Relaxed point defects in Hf4NbC5 (R-3m)

Each is one defect in a periodic cell, named by the atoms that it adds and removes. Nearby atoms may have rearranged, and its site needn't be the most stable one. Unless it was free, the lattice is the bulk crystal's, which may come from another functional.

F in place of one C atom (C44FHf36Nb9), relaxed in PBEsol:
90
Lattice="4.8509 8.402 0 -9.7018 0 0 -1.617 0.9336 13.2011" pbc="T T T"
Nb -3.229 0.003 -0.001
Nb -8.082 2.805 0.003
Nb -4.848 2.802 0.001
Nb -1.615 2.8 -0.001
Nb -6.467 5.601 0.003
Nb -3.229 5.606 0.001
Nb 0.001 5.604 0.007
Nb -1.616 8.401 0.001
C -8.08 0.935 1.257
C -4.852 0.934 1.263
C -1.613 0.934 1.261
C -6.465 3.736 1.26
C -3.232 3.74 1.263
C 0.003 3.737 1.259
C -4.848 6.535 1.257
C -1.614 6.536 1.253
C 1.619 6.536 1.259
Hf -6.455 1.877 2.585
Hf -3.232 1.869 2.613
Hf -0.009 1.875 2.588
Hf -4.849 4.657 2.585
Hf -1.615 4.656 2.588
Hf 1.62 4.67 2.585
Hf -3.233 7.471 2.608
Hf 0.014 7.478 2.588
Hf 3.225 7.477 2.588
C -8.082 2.797 3.932
C -4.849 2.803 3.924
C -1.614 2.803 3.925
C -6.461 5.605 3.932
C -3.232 5.617 3.946
C -0.002 5.605 3.933
C -4.837 8.397 3.944
C -1.627 8.397 3.945
C 1.619 8.403 3.925
Hf -8.082 1.035 5.183
Hf -4.934 6.487 5.183
Hf -1.527 6.486 5.183
Hf -4.852 0.933 5.273
Hf -1.611 0.933 5.272
Hf -6.467 3.737 5.266
Hf -3.231 3.741 5.273
Hf 0.004 3.737 5.265
Hf 1.619 6.535 5.265
C -9.688 1.849 6.602
C -6.476 1.85 6.601
C -3.231 1.869 6.607
C -8.082 4.669 6.596
C -4.837 4.688 6.601
C -1.626 4.689 6.601
C -6.443 7.47 6.602
F -3.231 7.47 6.602
C -0.02 7.47 6.601
Hf -8.082 2.797 7.93
Hf -4.846 2.801 7.937
Hf -1.615 2.801 7.938
Hf -6.461 5.605 7.93
Hf 0 5.605 7.931
Hf 1.62 8.405 7.938
Hf -3.231 5.503 8.02
Hf -4.935 8.454 8.02
Hf -1.528 8.453 8.02
C -8.082 0.921 9.258
C -4.853 0.932 9.271
C -1.61 0.933 9.27
C -6.465 3.735 9.279
C -3.231 3.741 9.272
C 0.003 3.735 9.278
C -4.836 6.543 9.257
C -1.625 6.543 9.259
C 1.62 6.537 9.278
Hf -9.698 1.882 10.615
Hf -6.463 1.881 10.618
Hf -3.231 1.869 10.618
Hf -8.081 4.669 10.59
Hf -4.858 4.662 10.618
Hf -1.602 4.663 10.616
Hf -6.477 7.462 10.615
Hf -3.229 7.469 10.595
Hf 0.015 7.463 10.615
C -8.082 2.798 11.94
C -4.849 2.802 11.942
C -1.613 2.801 11.944
C -6.461 5.604 11.94
C -3.233 5.603 11.946
C 0.001 5.604 11.942
C -4.849 8.404 11.95
C -1.615 8.405 11.946
C 1.621 8.404 11.944
Nb -11.314 0.934 13.196
